Relaxed structures: R-3m RbLaO2(10-11) on P63/mmc InSe(0001)

4 cells of RbLaO2(10-11) on 7 of InSe(0001), with [01-1-1] along [1-100]; the film is strained by +3.1% and −2.7% in the plane and +0.3% along its normal. The learned potential PET-MAD placed the film on the substrate, for up to three pairs of terminations. DFT then relaxed up to 6 Å on each side of the interface, with the rest of the substrate held and the rest of the film rigid, and the same atoms of each slab alone.

The interface (42 In, 24 La, 48 O, 24 Rb and 42 Se atoms), relaxed in r2SCAN+rVV10:
180
Lattice="0 6.9726 0 -14.0897 -3.4863 0 0 0 57.6" pbc="T T F"
Se -14.083 -1.156 6.886
Se -10.058 -1.156 6.886
Se -6.032 -1.156 6.886
Se -12.07 2.33 6.886
Se -8.045 2.33 6.886
Se -4.019 2.33 6.886
Se -2.006 5.816 6.886
In -12.071 -2.317 8.156
In -14.084 1.17 8.156
In -10.058 1.17 8.156
In -6.033 1.17 8.156
In -2.007 1.17 8.156
In -8.045 4.656 8.156
In -4.02 4.656 8.156
In -12.077 -2.324 10.954
In -10.064 1.162 10.954
In -6.038 1.162 10.954
In -2.013 1.162 10.954
In -8.051 4.648 10.954
In -4.026 4.648 10.954
In 0 4.648 10.954
Se -10.064 -1.162 12.221
Se -6.038 -1.162 12.221
Se -12.077 2.324 12.221
Se -8.051 2.324 12.221
Se -4.026 2.324 12.221
Se 0 2.324 12.221
Se -2.013 5.81 12.221
Se -12.077 -2.324 15.35
Se -10.064 1.162 15.35
Se -6.038 1.162 15.35
Se -2.013 1.162 15.35
Se -8.051 4.648 15.35
Se -4.026 4.648 15.35
Se 0 4.648 15.35
In -10.064 -1.162 16.618
In -6.038 -1.162 16.618
In -12.077 2.324 16.618
In -8.051 2.324 16.618
In -4.026 2.324 16.618
In 0 2.324 16.618
In -2.013 5.81 16.618
In -10.064 -1.162 19.409
In -6.038 -1.162 19.409
In -12.077 2.324 19.409
In -8.051 2.324 19.409
In -4.026 2.324 19.409
In 0 2.324 19.409
In -2.013 5.81 19.409
Se -12.077 -2.324 20.677
Se -10.064 1.162 20.677
Se -6.038 1.162 20.677
Se -2.013 1.162 20.677
Se -8.051 4.648 20.677
Se -4.026 4.648 20.677
Se 0 4.648 20.677
Se -10.064 -1.162 23.806
Se -6.038 -1.162 23.806
Se -12.077 2.324 23.806
Se -8.051 2.324 23.806
Se -4.026 2.324 23.806
Se 0 2.324 23.806
Se -2.013 5.81 23.806
In -12.071 -2.321 25.066
In -10.069 1.153 25.061
In -6.032 1.156 25.073
In -2.016 1.164 25.076
In -4.027 4.648 25.079
In -0.002 4.649 25.05
In -8.05 4.657 25.06
In -10.119 1.085 27.843
In -0.014 4.631 27.826
In -8.085 4.679 27.838
In -12.07 -2.297 27.852
In -5.997 1.145 27.868
In -2.03 1.182 27.876
In -4.05 4.601 27.88
Se -8.099 2.3 28.992
Se -14.088 -1.171 29.137
Se -12.088 2.335 29.088
Se -2.025 5.808 29.12
Se -10.071 -1.184 29.196
Se -6.053 -1.184 29.162
Se -4.029 2.309 29.211
Rb -13.915 1.155 31.767
Rb -6.629 3.006 31.802
O -11.668 -0.301 32.516
O -7.942 0.601 32.5
O -4.58 1.431 32.538
O -0.927 2.289 32.514
La -9.536 -0.97 33.149
La -12.981 -2.073 33.19
La -5.947 -0.315 33.19
La -2.477 0.706 33.163
O -7.409 4.86 33.948
O -10.859 4.091 34.033
O -3.83 5.786 34.041
O -0.347 6.565 33.961
Rb -8.629 2.333 34.616
Rb -12.019 1.418 34.705
Rb -1.575 4.023 34.668
Rb -4.962 3.135 34.759
O -13.201 -1.304 35.42
O -9.677 -0.346 35.413
O -6.147 0.447 35.428
O -2.627 1.365 35.42
La -11.09 -2.169 36.31
La -7.581 -1.32 36.296
La -4.048 -0.442 36.313
La -0.528 0.405 36.301
O -12.521 3.016 37.169
O -8.995 3.889 37.178
O -5.485 4.755 37.171
O -1.948 5.617 37.185
Rb -13.675 0.384 37.899
Rb -10.152 1.256 37.899
Rb -6.63 2.127 37.899
Rb -3.107 2.999 37.899
O -11.309 -1.367 38.627
O -7.786 -0.496 38.627
O -4.264 0.376 38.627
O -0.741 1.247 38.627
La -12.727 -3.146 39.494
La -9.204 -2.275 39.494
La -5.682 -1.403 39.494
La -2.16 -0.531 39.494
O -10.623 2.918 40.362
O -7.1 3.79 40.362
O -3.578 4.661 40.362
O -0.055 5.533 40.362
Rb -11.773 0.297 41.09
Rb -8.25 1.168 41.09
Rb -4.728 2.04 41.09
Rb -1.205 2.912 41.09
O -12.929 -2.326 41.818
O -9.406 -1.455 41.818
O -5.884 -0.583 41.818
O -2.362 0.288 41.818
La -10.825 3.739 42.685
La -7.302 4.611 42.685
La -3.78 5.482 42.685
La -0.257 6.354 42.685
O -12.243 1.959 43.553
O -8.721 2.831 43.553
O -5.198 3.702 43.553
O -1.676 4.574 43.553
Rb -13.393 -0.662 44.281
Rb -9.87 0.209 44.281
Rb -6.348 1.081 44.281
Rb -2.826 1.952 44.281
O -11.027 -2.414 45.009
O -7.504 -1.542 45.009
O -3.982 -0.671 45.009
O -0.459 0.201 45.009
La -12.453 2.798 45.887
La -8.94 3.641 45.869
La -5.408 4.541 45.887
La -1.895 5.385 45.869
O -13.873 1.024 46.716
O -10.361 1.823 46.736
O -6.829 2.767 46.716
O -3.316 3.566 46.736
Rb -7.976 0.022 47.508
Rb -0.932 1.765 47.508
Rb -11.408 -0.872 47.586
Rb -4.363 0.871 47.586
O -9.163 4.369 48.128
O -2.118 6.113 48.128
O -12.631 3.6 48.208
O -5.586 5.343 48.208
La -14.08 1.759 48.966
La -10.493 2.445 49.006
La -7.035 3.502 48.966
La -3.448 4.188 49.006
O -12.067 0.895 49.711
O -8.386 1.762 49.67
O -5.022 2.638 49.711
O -1.341 3.506 49.67
Rb -13.266 -1.319 50.755
Rb -6.221 0.424 50.755

The strained slab of R-3m RbLaO2(10-11) alone (24 La, 48 O and 24 Rb atoms), relaxed in r2SCAN+rVV10:
96
Lattice="0 6.9726 0 -14.0897 -3.4863 0 0 0 33.6" pbc="T T F"
Rb -13.832 1.071 7.201
Rb -6.784 2.808 7.191
O -11.682 -0.272 8.205
O -7.964 0.605 8.17
O -4.636 1.469 8.202
O -0.92 2.348 8.172
La -13.008 -2.025 8.929
La -9.556 -0.933 8.886
La -5.964 -0.283 8.929
La -2.511 0.809 8.886
O -7.433 4.886 9.656
O -0.388 6.629 9.656
O -10.877 4.124 9.759
O -3.832 5.866 9.759
Rb -8.629 2.375 10.315
Rb -1.583 4.116 10.319
Rb -12.068 1.462 10.391
Rb -5.025 3.206 10.387
O -9.695 -0.304 11.139
O -2.65 1.438 11.138
O -13.22 -1.257 11.151
O -6.175 0.486 11.15
La -11.109 -2.134 12.028
La -7.601 -1.285 12.017
La -4.064 -0.391 12.028
La -0.555 0.458 12.017
O -12.549 3.061 12.887
O -9.012 3.927 12.903
O -5.505 4.804 12.887
O -1.967 5.67 12.903
Rb -13.695 0.428 13.612
Rb -10.173 1.3 13.612
Rb -6.65 2.171 13.612
Rb -3.128 3.043 13.612
O -11.329 -1.324 14.34
O -7.807 -0.452 14.34
O -4.284 0.42 14.34
O -0.762 1.291 14.34
La -12.747 -3.102 15.208
La -9.225 -2.231 15.208
La -5.702 -1.359 15.208
La -2.18 -0.488 15.208
O -10.643 2.962 16.075
O -7.121 3.834 16.075
O -3.598 4.705 16.075
O -0.076 5.577 16.075
Rb -11.793 0.341 16.803
Rb -8.271 1.212 16.803
Rb -4.748 2.084 16.803
Rb -1.226 2.955 16.803
O -12.949 -2.283 17.531
O -9.427 -1.411 17.531
O -5.904 -0.539 17.531
O -2.382 0.332 17.531
La -10.845 3.783 18.399
La -7.323 4.654 18.399
La -3.8 5.526 18.399
La -0.278 6.397 18.399
O -12.263 2.003 19.266
O -8.741 2.875 19.266
O -5.218 3.746 19.266
O -1.696 4.618 19.266
Rb -13.413 -0.618 19.994
Rb -9.891 0.253 19.994
Rb -6.368 1.125 19.994
Rb -2.846 1.996 19.994
O -11.047 -2.37 20.722
O -7.525 -1.499 20.722
O -4.002 -0.627 20.722
O -0.48 0.245 20.722
La -12.473 2.841 21.601
La -8.96 3.685 21.583
La -5.428 4.585 21.601
La -1.915 5.428 21.583
O -13.894 1.068 22.429
O -10.382 1.867 22.45
O -6.849 2.811 22.429
O -3.337 3.61 22.45
Rb -7.997 0.066 23.222
Rb -0.952 1.809 23.222
Rb -11.428 -0.828 23.299
Rb -4.383 0.915 23.299
O -9.183 4.413 23.842
O -2.138 6.156 23.842
O -12.652 3.644 23.922
O -5.607 5.387 23.922
La -10.513 2.489 24.72
La -7.055 3.546 24.68
La -3.469 4.232 24.72
La -0.01 5.289 24.68
O -12.087 0.939 25.424
O -8.406 1.806 25.383
O -5.043 2.682 25.424
O -1.361 3.549 25.383
Rb -13.286 -1.275 26.469
Rb -6.242 0.468 26.469
